Relaxed structures from a DFT study of these cases:
- (1,3-cyclohexadiene)(p-cymene)ruthenium adsorbed on a full inhibitor layer of aniline (bound by aniline → C6H6N* + ½ H2; 1.9 per nm²) on bare Ru(0001)
- the reaction Ru(cymene)(chd) → C16H21Ru* + H* (by C-H scission; Ru(cymene)(chd) = (1,3-cyclohexadiene)(p-cymene)ruthenium) at a full inhibitor layer of aniline (bound by aniline → C6H6N* + ½ H2; 1.9 per nm²) on bare Ru(0001)
- the reaction [C6H6N]* + Ru(cymene)(chd) → [C6H6N]Ru(cymene)* + chd (Ru(cymene)(chd) = (1,3-cyclohexadiene)(p-cymene)ruthenium) at a full inhibitor layer of aniline (bound by aniline → C6H6N* + ½ H2; 1.9 per nm²) on bare Ru(0001)
- the reaction Ru(cymene)(chd) → Ru(cymene)* + chd* (Ru(cymene)(chd) = (1,3-cyclohexadiene)(p-cymene)ruthenium) at a full inhibitor layer of aniline (bound by aniline → C6H6N* + ½ H2; 1.9 per nm²) on bare Ru(0001)
- (1,3-cyclohexadiene)(p-cymene)ruthenium adsorbed on a full inhibitor layer of aniline (bound by aniline → C6H6N* + ½ H2; 1.9 per nm²), less one molecule per cell, on bare Ru(0001)
- the reaction Ru(cymene)(chd) → C16H21Ru* + H* (by C-H scission; Ru(cymene)(chd) = (1,3-cyclohexadiene)(p-cymene)ruthenium) at a full inhibitor layer of aniline (bound by aniline → C6H6N* + ½ H2; 1.9 per nm²), less one molecule per cell, on bare Ru(0001)
- the reaction [C6H6N]* + Ru(cymene)(chd) → [C6H6N]Ru(cymene)* + chd (Ru(cymene)(chd) = (1,3-cyclohexadiene)(p-cymene)ruthenium) at a full inhibitor layer of aniline (bound by aniline → C6H6N* + ½ H2; 1.9 per nm²), less one molecule per cell, on bare Ru(0001)

They can include metastable forms and reference structures, such as a clean host or a free molecule. Learned potentials proposed many of the starting structures, and made any amorphous part.

A slab (C28H32N3Ru101), relaxed in r2SCAN+rVV10 with the first 50 atoms held:
164
Lattice="13.485 0 0 -6.7425 11.6784 0 0 0 27.5" pbc="T T F"
Ru 0 1.557 6
Ru 2.697 1.557 6
Ru 5.394 1.557 6
Ru 8.091 1.557 6
Ru 10.788 1.557 6
Ru -1.349 3.893 6
Ru 1.348 3.893 6
Ru 4.045 3.893 6
Ru 6.742 3.893 6
Ru 9.439 3.893 6
Ru -2.697 6.229 6
Ru 0 6.229 6
Ru 2.697 6.229 6
Ru 5.394 6.229 6
Ru 8.091 6.229 6
Ru -4.046 8.564 6
Ru -1.349 8.564 6
Ru 1.348 8.564 6
Ru 4.045 8.564 6
Ru 6.742 8.564 6
Ru -5.394 10.9 6
Ru -2.697 10.9 6
Ru 0 10.9 6
Ru 2.697 10.9 6
Ru 5.394 10.9 6
Ru 1.348 0.779 8.126
Ru 4.045 0.779 8.126
Ru 6.742 0.779 8.126
Ru 9.439 0.779 8.126
Ru 12.136 0.779 8.126
Ru 0 3.114 8.126
Ru 2.697 3.114 8.126
Ru 5.394 3.114 8.126
Ru 8.091 3.114 8.126
Ru 10.788 3.114 8.126
Ru -1.349 5.45 8.126
Ru 1.348 5.45 8.126
Ru 4.045 5.45 8.126
Ru 6.742 5.45 8.126
Ru 9.439 5.45 8.126
Ru -2.697 7.786 8.126
Ru 0 7.786 8.126
Ru 2.697 7.786 8.126
Ru 5.394 7.786 8.126
Ru 8.091 7.786 8.126
Ru -4.046 10.121 8.126
Ru -1.349 10.121 8.126
Ru 1.348 10.121 8.126
Ru 4.045 10.121 8.126
Ru 6.742 10.121 8.126
Ru 2.693 1.558 10.241
Ru -1.345 3.893 10.236
Ru 4.052 3.888 10.247
Ru 6.746 3.878 10.243
Ru 9.435 3.893 10.247
Ru 5.399 6.226 10.223
Ru -1.345 8.552 10.235
Ru 1.352 8.558 10.249
Ru 4.042 8.565 10.241
Ru 6.749 8.562 10.246
Ru -2.701 10.91 10.224
Ru 0.002 10.906 10.232
Ru 2.708 10.909 10.245
Ru 5.4 1.546 10.273
Ru 0 1.554 10.262
Ru 8.106 1.565 10.253
Ru 10.796 1.55 10.265
Ru 1.346 3.9 10.251
Ru -2.705 6.227 10.262
Ru 0.004 6.214 10.263
Ru 2.702 6.229 10.257
Ru 8.083 6.226 10.275
Ru -4.045 8.563 10.258
Ru -5.387 10.904 10.252
Ru 5.402 10.903 10.258
Ru 6.748 0.731 12.345
Ru 12.157 0.725 12.309
Ru 1.362 0.776 12.298
Ru 0.036 3.092 12.343
Ru 2.711 3.124 12.269
Ru 5.404 3.113 12.296
Ru 10.796 3.116 12.337
Ru 4.061 5.438 12.312
Ru 9.447 5.443 12.298
Ru -2.696 7.793 12.28
Ru 0.031 7.812 12.274
Ru 2.677 7.833 12.295
Ru 5.388 7.831 12.309
Ru 8.103 7.797 12.349
Ru -1.335 10.086 12.282
Ru 1.392 10.069 12.269
Ru 4.03 10.173 12.292
Ru 6.728 10.157 12.284
Ru 9.508 0.716 12.368
Ru 4.022 0.833 12.385
Ru 8.081 3.154 12.364
Ru 6.78 5.398 12.351
Ru -1.372 5.509 12.358
Ru 1.382 5.48 12.353
Ru -4.037 10.114 12.35
Ru 8.147 1.686 14.291
N 6.71 0.256 14.389
C -2.375 4.821 14.425
C 4.318 6.979 14.385
C 6.805 7.037 14.446
C 5.537 7.739 14.44
C -1.62 10.138 14.435
C -1.368 11.559 14.442
C 2.95 0.32 14.452
C 4.296 0.825 14.52
C -1.112 2.694 14.457
C 0.125 3.407 14.477
C 11.119 3.385 14.461
C 0.106 4.862 14.463
C 5.576 4.873 14.458
N 1.294 5.513 14.511
C 4.314 5.546 14.464
C -1.16 5.565 14.505
C 6.811 5.589 14.502
N 7.956 7.764 14.494
C -2.989 9.665 14.452
C -4.075 10.579 14.502
H 3.394 7.497 14.646
H 0.522 11.095 14.565
H 12.38 1.643 14.743
H 5.604 3.816 14.729
H 10.18 5.321 14.703
H 1.132 6.502 14.713
H 2.151 0.989 14.768
H 3.425 5.056 14.843
H 8.721 7.143 14.76
H -3.167 8.644 14.779
H 5.531 8.744 14.849
H 4.499 1.81 14.924
H 1.014 2.95 14.897
H 10.26 2.898 14.897
H 7.695 5.093 14.889
H -1.162 6.583 14.886
H -0.85 9.504 14.864
H -5.031 10.235 14.877
H 1.518 8.722 15.551
H 3.412 10.655 15.662
H 10.366 1.383 15.948
C 9.403 0.926 16.141
C 2.593 11.195 16.127
H 9.211 3.658 16.435
C 1.512 8.982 16.626
C 8.338 1.683 16.702
C 1.531 10.499 16.688
H -0.654 8.708 16.839
H 3.687 8.762 16.794
H 7.52 3.664 16.946
C 8.474 3.144 17.05
H 0.315 7.258 17.113
H 2.774 7.295 17.142
C 7.263 0.954 17.267
C 0.283 8.339 17.26
C 2.775 8.381 17.253
C 0.497 11.254 17.282
H 6.451 1.508 17.728
H -0.344 10.752 17.743
H 8.792 3.252 18.093
H 0.259 8.523 18.336
H 2.813 8.617 18.319

A slab (C28H34N2Ru101), relaxed in r2SCAN+rVV10 with the first 50 atoms held:
165
Lattice="13.485 0 0 -6.7425 11.6784 0 0 0 27.5" pbc="T T F"
Ru 0 1.557 6
Ru 2.697 1.557 6
Ru 5.394 1.557 6
Ru 8.091 1.557 6
Ru 10.788 1.557 6
Ru -1.349 3.893 6
Ru 1.348 3.893 6
Ru 4.045 3.893 6
Ru 6.742 3.893 6
Ru 9.439 3.893 6
Ru -2.697 6.229 6
Ru 0 6.229 6
Ru 2.697 6.229 6
Ru 5.394 6.229 6
Ru 8.091 6.229 6
Ru -4.046 8.564 6
Ru -1.349 8.564 6
Ru 1.348 8.564 6
Ru 4.045 8.564 6
Ru 6.742 8.564 6
Ru -5.394 10.9 6
Ru -2.697 10.9 6
Ru 0 10.9 6
Ru 2.697 10.9 6
Ru 5.394 10.9 6
Ru 1.348 0.779 8.126
Ru 4.045 0.779 8.126
Ru 6.742 0.779 8.126
Ru 9.439 0.779 8.126
Ru 12.136 0.779 8.126
Ru 0 3.114 8.126
Ru 2.697 3.114 8.126
Ru 5.394 3.114 8.126
Ru 8.091 3.114 8.126
Ru 10.788 3.114 8.126
Ru -1.349 5.45 8.126
Ru 1.348 5.45 8.126
Ru 4.045 5.45 8.126
Ru 6.742 5.45 8.126
Ru 9.439 5.45 8.126
Ru -2.697 7.786 8.126
Ru 0 7.786 8.126
Ru 2.697 7.786 8.126
Ru 5.394 7.786 8.126
Ru 8.091 7.786 8.126
Ru -4.046 10.121 8.126
Ru -1.349 10.121 8.126
Ru 1.348 10.121 8.126
Ru 4.045 10.121 8.126
Ru 6.742 10.121 8.126
Ru -0.006 1.541 10.235
Ru 2.691 1.564 10.247
Ru 10.801 1.567 10.247
Ru -1.336 3.899 10.231
Ru 4.049 3.898 10.249
Ru -2.707 6.233 10.239
Ru 5.391 6.225 10.225
Ru -1.348 8.564 10.247
Ru -5.388 10.904 10.247
Ru -2.695 10.901 10.231
Ru 5.391 10.91 10.238
Ru 5.396 1.552 10.26
Ru 8.094 1.55 10.262
Ru 1.347 3.897 10.255
Ru 6.745 3.886 10.252
Ru 9.474 3.894 10.269
Ru -0.008 6.218 10.264
Ru 2.693 6.236 10.255
Ru 8.078 6.241 10.264
Ru -4.046 8.57 10.263
Ru 1.349 8.569 10.253
Ru 4.039 8.556 10.252
Ru 6.743 8.561 10.255
Ru -0.004 10.909 10.256
Ru 2.701 10.895 10.25
Ru 9.436 0.737 12.315
Ru 1.332 0.819 12.292
Ru 4.032 0.83 12.321
Ru 6.77 0.805 12.345
Ru 0.069 3.054 12.302
Ru 2.685 3.116 12.271
Ru 5.394 3.121 12.294
Ru 8.118 3.13 12.269
Ru 4.037 5.441 12.342
Ru 6.774 5.4 12.345
Ru 9.464 5.476 12.28
Ru -1.376 5.555 12.317
Ru -2.664 7.74 12.293
Ru 0.021 7.775 12.283
Ru 2.659 7.837 12.297
Ru 5.391 7.809 12.304
Ru -4.046 10.137 12.328
Ru -1.311 10.088 12.343
Ru 1.394 10.106 12.283
Ru 4.046 10.108 12.281
Ru 6.73 10.152 12.278
Ru 12.164 0.777 12.377
Ru 10.774 3.16 12.448
Ru 1.284 5.44 12.385
Ru 8.1 7.809 12.356
C 10.532 1.6 14.125
H 1.896 5.77 14.12
H 9.684 0.83 14.207
C 2.988 0.01 14.423
C 5.482 0.067 14.446
Ru -0.6 4.134 14.411
C 5.675 4.73 14.414
C 4.308 6.781 14.438
C 6.797 6.957 14.438
C 5.495 7.596 14.428
C -2.499 9.578 14.45
C 4.21 0.764 14.455
N 6.627 0.807 14.492
C 11.838 1.062 14.532
C 10.097 2.941 14.473
C 4.378 5.356 14.487
C 6.873 5.511 14.488
N 7.911 7.742 14.489
C -3.763 10.257 14.478
C -1.258 10.293 14.493
H 9.009 3.073 14.583
H 6.872 10.535 14.603
H 2.07 0.534 14.693
H 5.751 3.674 14.688
H -2.483 8.52 14.722
H 4.411 10.721 14.688
H 7.409 0.207 14.756
C 1.03 5.474 14.798
H 8.713 7.178 14.767
H 3.383 7.265 14.751
H 0.283 7.526 14.847
H 4.205 1.767 14.869
H 3.569 4.795 14.938
H 7.78 5.063 14.877
H 5.436 8.586 14.858
H -4.624 9.727 14.871
H -0.37 9.807 14.887
H 1.878 3.535 15.178
H 9.931 5.613 15.195
C -0.82 2.064 15.262
C 5.012 11.41 15.315
C 10.919 3.739 15.381
C 0.438 6.637 15.46
C 1.179 4.276 15.576
C 6.367 10.769 15.555
H 0.122 1.695 15.652
C -1.454 3.1 16.009
C 10.298 4.958 15.991
H 6.282 9.84 16.121
H -6.452 11.424 16.122
H 10.037 0.385 16.5
H 9.454 4.687 16.638
H -2.467 5.53 16.576
C 4.267 11.585 16.644
C 0.12 6.655 16.766
H -1.089 3.431 16.972
C 1.216 4.391 17.086
H 4.1 10.614 17.116
H -0.316 7.554 17.193
H 11.586 0.523 17.338
H 2.257 4.618 17.357
H 0.999 3.426 17.558
C 0.315 5.485 17.675
H -0.67 5.079 17.945
H 0.735 5.83 18.625

A slab (C28H34N2Ru101), relaxed in r2SCAN+rVV10 with the first 50 atoms held:
165
Lattice="13.485 0 0 -6.7425 11.6784 0 0 0 27.5" pbc="T T F"
Ru 0 1.557 6
Ru 2.697 1.557 6
Ru 5.394 1.557 6
Ru 8.091 1.557 6
Ru 10.788 1.557 6
Ru -1.349 3.893 6
Ru 1.348 3.893 6
Ru 4.045 3.893 6
Ru 6.742 3.893 6
Ru 9.439 3.893 6
Ru -2.697 6.229 6
Ru 0 6.229 6
Ru 2.697 6.229 6
Ru 5.394 6.229 6
Ru 8.091 6.229 6
Ru -4.046 8.564 6
Ru -1.349 8.564 6
Ru 1.348 8.564 6
Ru 4.045 8.564 6
Ru 6.742 8.564 6
Ru -5.394 10.9 6
Ru -2.697 10.9 6
Ru 0 10.9 6
Ru 2.697 10.9 6
Ru 5.394 10.9 6
Ru 1.348 0.779 8.126
Ru 4.045 0.779 8.126
Ru 6.742 0.779 8.126
Ru 9.439 0.779 8.126
Ru 12.136 0.779 8.126
Ru 0 3.114 8.126
Ru 2.697 3.114 8.126
Ru 5.394 3.114 8.126
Ru 8.091 3.114 8.126
Ru 10.788 3.114 8.126
Ru -1.349 5.45 8.126
Ru 1.348 5.45 8.126
Ru 4.045 5.45 8.126
Ru 6.742 5.45 8.126
Ru 9.439 5.45 8.126
Ru -2.697 7.786 8.126
Ru 0 7.786 8.126
Ru 2.697 7.786 8.126
Ru 5.394 7.786 8.126
Ru 8.091 7.786 8.126
Ru -4.046 10.121 8.126
Ru -1.349 10.121 8.126
Ru 1.348 10.121 8.126
Ru 4.045 10.121 8.126
Ru 6.742 10.121 8.126
Ru 2.688 1.566 10.25
Ru 10.793 1.557 10.235
Ru -1.345 3.879 10.241
Ru 1.344 3.901 10.231
Ru 4.05 3.894 10.244
Ru 6.737 3.887 10.244
Ru 9.431 3.893 10.235
Ru 5.396 6.229 10.229
Ru -1.349 8.553 10.244
Ru 4.037 8.561 10.245
Ru -5.394 10.904 10.243
Ru -2.692 10.9 10.224
Ru 2.697 10.91 10.25
Ru 5.398 10.906 10.229
Ru -0.013 1.572 10.261
Ru 5.393 1.551 10.259
Ru 8.09 1.553 10.261
Ru -2.688 6.224 10.269
Ru 0.001 6.216 10.255
Ru 2.697 6.238 10.259
Ru 8.085 6.236 10.279
Ru -4.041 8.556 10.266
Ru 1.348 8.571 10.254
Ru 6.747 8.56 10.265
Ru -0.007 10.902 10.262
Ru 1.356 0.833 12.281
Ru 4.027 0.834 12.319
Ru 6.772 0.802 12.347
Ru 9.424 0.783 12.279
Ru 2.642 3.143 12.274
Ru 5.396 3.118 12.289
Ru 8.102 3.098 12.272
Ru 10.768 3.094 12.318
Ru 1.341 5.441 12.296
Ru 4.027 5.437 12.335
Ru 6.771 5.41 12.347
Ru 9.466 5.406 12.307
Ru -2.676 7.775 12.291
Ru 0.039 7.776 12.285
Ru 2.654 7.812 12.299
Ru 5.382 7.819 12.309
Ru -4.036 10.136 12.309
Ru -1.315 10.08 12.35
Ru 1.371 10.094 12.281
Ru 4.008 10.148 12.318
Ru 6.754 10.142 12.286
Ru 0.008 3.08 12.354
Ru -1.314 5.445 12.355
Ru 8.105 7.802 12.363
Ru 12.182 0.762 12.479
C 4.604 11.384 14.145
H 9.595 5.208 14.209
H 4.185 10.3 14.191
H 6.663 10.576 14.332
C 6.046 11.522 14.311
C 3.007 0.065 14.393
C 5.494 0.081 14.445
C 4.236 0.799 14.447
C 10.539 4.612 14.436
C 5.557 4.826 14.434
C 4.254 6.913 14.41
C 6.743 7.025 14.438
C 5.461 7.699 14.438
C -2.522 9.614 14.449
N 6.648 0.802 14.497
C 4.281 5.483 14.477
C 6.773 5.58 14.484
H 1.155 5.659 14.517
N 7.881 7.776 14.502
C -3.777 10.312 14.456
C -1.269 10.309 14.497
Ru 11.815 2.427 14.593
C -1.749 5.47 14.55
H -1.948 6.538 14.635
H 2.099 0.605 14.653
H 5.61 3.773 14.72
H 3.325 7.418 14.681
H -0.189 7.642 14.749
H 7.423 0.191 14.758
H 9.58 0.799 14.818
H 8.305 2.976 14.792
H 8.658 7.184 14.798
H -2.534 8.567 14.751
H 4.241 1.804 14.856
H 3.429 4.947 14.871
H 7.658 5.119 14.893
H 5.437 8.686 14.886
H -4.648 9.803 14.856
H -0.394 9.814 14.905
C 10.648 0.672 15.044
C -0.437 0.872 15.37
C -0.673 4.972 15.36
H 0.592 1.217 15.464
C 10.246 3.639 15.485
C 0.603 5.757 15.493
C 0.308 7.248 15.647
C 8.852 3.158 15.73
H 1.237 7.812 15.764
C -0.901 3.835 16.165
H 8.842 2.223 16.288
H 8.288 3.889 16.319
C 11.265 3.355 16.43
H 1.866 4.247 16.434
C 10.928 0.24 16.488
H -0.333 7.438 16.513
C 1.531 5.274 16.6
H 2.415 5.911 16.648
H 3.87 10.875 16.627
C 12.448 0.403 16.7
H -0.106 3.477 16.805
H 6.169 11.138 17.019
H 10.351 0.828 17.205
H 11.051 2.791 17.326
H 12.661 1.133 17.486
H 1.037 5.318 17.575

A slab (C28H34N2Ru101), relaxed in r2SCAN+rVV10 with the first 50 atoms held:
165
Lattice="13.485 0 0 -6.7425 11.6784 0 0 0 27.5" pbc="T T F"
Ru 0 1.557 6
Ru 2.697 1.557 6
Ru 5.394 1.557 6
Ru 8.091 1.557 6
Ru 10.788 1.557 6
Ru -1.349 3.893 6
Ru 1.348 3.893 6
Ru 4.045 3.893 6
Ru 6.742 3.893 6
Ru 9.439 3.893 6
Ru -2.697 6.229 6
Ru 0 6.229 6
Ru 2.697 6.229 6
Ru 5.394 6.229 6
Ru 8.091 6.229 6
Ru -4.046 8.564 6
Ru -1.349 8.564 6
Ru 1.348 8.564 6
Ru 4.045 8.564 6
Ru 6.742 8.564 6
Ru -5.394 10.9 6
Ru -2.697 10.9 6
Ru 0 10.9 6
Ru 2.697 10.9 6
Ru 5.394 10.9 6
Ru 1.348 0.779 8.126
Ru 4.045 0.779 8.126
Ru 6.742 0.779 8.126
Ru 9.439 0.779 8.126
Ru 12.136 0.779 8.126
Ru 0 3.114 8.126
Ru 2.697 3.114 8.126
Ru 5.394 3.114 8.126
Ru 8.091 3.114 8.126
Ru 10.788 3.114 8.126
Ru -1.349 5.45 8.126
Ru 1.348 5.45 8.126
Ru 4.045 5.45 8.126
Ru 6.742 5.45 8.126
Ru 9.439 5.45 8.126
Ru -2.697 7.786 8.126
Ru 0 7.786 8.126
Ru 2.697 7.786 8.126
Ru 5.394 7.786 8.126
Ru 8.091 7.786 8.126
Ru -4.046 10.121 8.126
Ru -1.349 10.121 8.126
Ru 1.348 10.121 8.126
Ru 4.045 10.121 8.126
Ru 6.742 10.121 8.126
Ru -0.019 1.533 10.242
Ru 2.684 1.563 10.239
Ru -1.333 3.9 10.238
Ru 1.353 3.905 10.23
Ru 4.056 3.896 10.246
Ru -2.708 6.236 10.241
Ru 5.391 6.226 10.228
Ru -1.348 8.568 10.241
Ru 1.352 8.564 10.25
Ru -5.395 10.9 10.246
Ru -2.7 10.901 10.222
Ru 5.395 10.9 10.246
Ru 8.1 1.548 10.271
Ru 5.398 1.553 10.258
Ru 10.809 1.571 10.267
Ru 6.75 3.881 10.258
Ru 9.455 3.896 10.26
Ru -0.008 6.226 10.265
Ru 2.696 6.241 10.261
Ru 8.077 6.238 10.258
Ru -4.048 8.567 10.258
Ru 4.038 8.554 10.261
Ru 6.742 8.561 10.255
Ru 0.001 10.908 10.259
Ru 2.707 10.904 10.254
Ru 1.339 0.796 12.305
Ru 4.022 0.833 12.304
Ru 9.454 0.755 12.327
Ru 0.121 3.036 12.309
Ru 2.691 3.124 12.26
Ru 5.398 3.12 12.297
Ru 8.158 3.127 12.291
Ru 4.041 5.438 12.339
Ru 6.779 5.387 12.341
Ru 9.467 5.491 12.274
Ru -1.389 5.599 12.312
Ru -2.67 7.745 12.291
Ru 0.023 7.796 12.288
Ru 2.64 7.813 12.298
Ru 5.399 7.803 12.315
Ru -4.063 10.123 12.33
Ru -1.332 10.105 12.314
Ru 1.366 10.088 12.282
Ru 4.058 10.098 12.3
Ru 6.743 10.145 12.281
Ru 6.738 0.79 12.35
Ru 12.158 0.79 12.416
Ru 10.756 3.179 12.415
Ru 1.297 5.475 12.373
Ru 8.099 7.798 12.352
C 9.693 2.541 14.238
Ru -0.6 3.987 14.207
H 1.82 5.581 14.236
C 5.289 0.037 14.427
C 2.802 0.083 14.394
C 4.055 0.787 14.44
C 9.586 1.092 14.446
H 8.725 3.051 14.435
C 5.666 4.687 14.401
C 6.836 6.884 14.437
C 5.55 7.55 14.438
H 4.22 9.84 14.362
N 6.472 0.718 14.48
C 4.382 5.337 14.487
C 6.882 5.441 14.483
C 4.343 6.763 14.457
N 7.957 7.659 14.492
C -2.777 9.601 14.456
C -3.999 10.332 14.491
C -1.499 10.262 14.461
C 10.775 0.327 14.603
C 12.033 1.042 14.629
H 7.185 0.044 14.748
H 1.901 0.647 14.658
H 5.723 3.627 14.67
H 8.759 7.081 14.743
H -2.802 8.548 14.739
H 4.09 1.792 14.848
H 3.424 7.255 14.771
H -4.894 9.833 14.843
H 1.815 10.227 14.763
C 10.829 3.232 14.877
H 3.561 4.786 14.929
H 7.774 4.972 14.879
C 0.986 5.229 14.91
H 5.553 8.524 14.9
H -0.65 9.745 14.9
H 12.88 0.469 14.992
H 8.698 0.77 14.959
H 1.839 3.254 15.041
H 9.816 5.104 15.115
C 11.964 2.409 15.247
C 3.929 10.582 15.153
H 0.371 7.295 15.261
C 1.11 3.925 15.505
C 2.528 10.18 15.598
C 10.452 4.439 15.708
C 0.44 6.313 15.728
H 2.531 9.143 15.942
H -2.177 5.037 16.024
H 5.952 10.382 15.991
H -1.203 2.436 16.292
C 4.91 10.367 16.313
H 2.171 10.809 16.418
H 9.9 4.125 16.604
H 4.723 9.405 16.793
C 1.039 3.808 17.01
C 0.021 6.122 16.989
H 4.777 11.154 17.06
H 0.806 2.781 17.309
H 2.045 4.015 17.404
H -0.401 6.955 17.543
H -0.959 4.351 17.653
C 0.052 4.782 17.661
H 0.299 4.903 18.72

A slab (C28H34N2Ru101), relaxed in r2SCAN+rVV10 with the first 50 atoms held:
165
Lattice="13.485 0 0 -6.7425 11.6784 0 0 0 27.5" pbc="T T F"
Ru 0 1.557 6
Ru 2.697 1.557 6
Ru 5.394 1.557 6
Ru 8.091 1.557 6
Ru 10.788 1.557 6
Ru -1.349 3.893 6
Ru 1.348 3.893 6
Ru 4.045 3.893 6
Ru 6.742 3.893 6
Ru 9.439 3.893 6
Ru -2.697 6.229 6
Ru 0 6.229 6
Ru 2.697 6.229 6
Ru 5.394 6.229 6
Ru 8.091 6.229 6
Ru -4.046 8.564 6
Ru -1.349 8.564 6
Ru 1.348 8.564 6
Ru 4.045 8.564 6
Ru 6.742 8.564 6
Ru -5.394 10.9 6
Ru -2.697 10.9 6
Ru 0 10.9 6
Ru 2.697 10.9 6
Ru 5.394 10.9 6
Ru 1.348 0.779 8.126
Ru 4.045 0.779 8.126
Ru 6.742 0.779 8.126
Ru 9.439 0.779 8.126
Ru 12.136 0.779 8.126
Ru 0 3.114 8.126
Ru 2.697 3.114 8.126
Ru 5.394 3.114 8.126
Ru 8.091 3.114 8.126
Ru 10.788 3.114 8.126
Ru -1.349 5.45 8.126
Ru 1.348 5.45 8.126
Ru 4.045 5.45 8.126
Ru 6.742 5.45 8.126
Ru 9.439 5.45 8.126
Ru -2.697 7.786 8.126
Ru 0 7.786 8.126
Ru 2.697 7.786 8.126
Ru 5.394 7.786 8.126
Ru 8.091 7.786 8.126
Ru -4.046 10.121 8.126
Ru -1.349 10.121 8.126
Ru 1.348 10.121 8.126
Ru 4.045 10.121 8.126
Ru 6.742 10.121 8.126
Ru -0.004 1.531 10.224
Ru 2.694 1.56 10.248
Ru 10.802 1.561 10.247
Ru -1.34 3.897 10.23
Ru 6.745 3.888 10.248
Ru -2.709 6.235 10.233
Ru 2.687 6.231 10.248
Ru 5.392 6.229 10.233
Ru -1.347 8.567 10.249
Ru -5.386 10.902 10.244
Ru -2.693 10.903 10.231
Ru 2.701 10.896 10.25
Ru 5.391 10.909 10.238
Ru 8.097 1.549 10.263
Ru 5.397 1.552 10.259
Ru 1.351 3.904 10.25
Ru 4.043 3.904 10.255
Ru 9.47 3.893 10.263
Ru -0.004 6.211 10.252
Ru 8.078 6.239 10.262
Ru -4.047 8.572 10.258
Ru 1.348 8.567 10.251
Ru 4.047 8.556 10.254
Ru 6.742 8.557 10.261
Ru -0.004 10.911 10.252
Ru 9.446 0.741 12.318
Ru 1.333 0.815 12.285
Ru 4.037 0.832 12.324
Ru 6.773 0.805 12.348
Ru 0.066 3.032 12.272
Ru 2.689 3.119 12.277
Ru 5.399 3.124 12.287
Ru 8.117 3.124 12.261
Ru 9.473 5.47 12.273
Ru -1.398 5.565 12.304
Ru -2.664 7.745 12.285
Ru 0.02 7.77 12.284
Ru 5.403 7.81 12.331
Ru 8.116 7.809 12.35
Ru 2.667 7.889 12.303
Ru -4.042 10.139 12.326
Ru -1.307 10.088 12.342
Ru 1.39 10.114 12.28
Ru 4.049 10.105 12.282
Ru 6.731 10.151 12.279
Ru 12.171 0.775 12.376
Ru 10.77 3.149 12.438
Ru 4.075 5.435 12.373
Ru 6.776 5.385 12.364
Ru 1.243 5.407 12.52
H 2.605 6.258 13.161
C 10.569 1.635 14.148
H 9.713 0.883 14.23
C 3.008 0.025 14.424
C 5.501 0.071 14.447
Ru -0.57 4.119 14.367
C 5.81 4.715 14.442
C -2.487 9.588 14.448
C 4.231 0.773 14.457
N 6.647 0.809 14.495
C 11.875 1.079 14.532
C 10.169 2.982 14.51
C 4.511 5.342 14.518
C 7.002 5.501 14.506
C 4.452 6.765 14.538
C 6.921 6.945 14.453
C 5.618 7.581 14.475
N 8.026 7.737 14.487
C -3.749 10.271 14.475
C -1.243 10.297 14.491
H 9.089 3.139 14.628
C 1.075 5.382 14.585
H 6.894 10.542 14.624
H 2.091 0.55 14.694
H 5.891 3.656 14.703
H 8.843 7.177 14.731
H 0.525 7.499 14.735
H -2.474 8.531 14.72
H 4.433 10.744 14.717
H 7.429 0.208 14.756
H 3.523 7.235 14.849
H 4.232 1.778 14.868
H 1.945 3.427 14.901
H 3.689 4.779 14.94
H 7.925 5.058 14.86
H 5.569 8.581 14.881
H -4.608 9.743 14.872
H -0.358 9.805 14.885
C -0.75 2.073 15.238
H 10.057 5.655 15.282
C 0.71 6.595 15.321
C 5.042 11.436 15.332
C 11.016 3.758 15.422
C 1.349 4.221 15.366
H 0.206 1.698 15.585
C 6.393 10.789 15.575
C -1.349 3.107 16.02
C 10.431 4.982 16.058
H -6.42 11.444 16.135
H 6.302 9.869 16.153
H 10.078 0.437 16.521
H -2.306 5.531 16.633
H 9.599 4.723 16.726
C 0.604 6.653 16.662
C 4.307 11.636 16.664
C 1.541 4.318 16.863
H -0.936 3.443 16.964
H 2.614 4.484 17.039
H 0.332 7.593 17.134
H 4.14 10.672 17.152
H 11.634 0.582 17.344
H 1.313 3.362 17.348
C 0.761 5.453 17.535
H -0.243 5.11 17.827
H 1.243 5.731 18.478
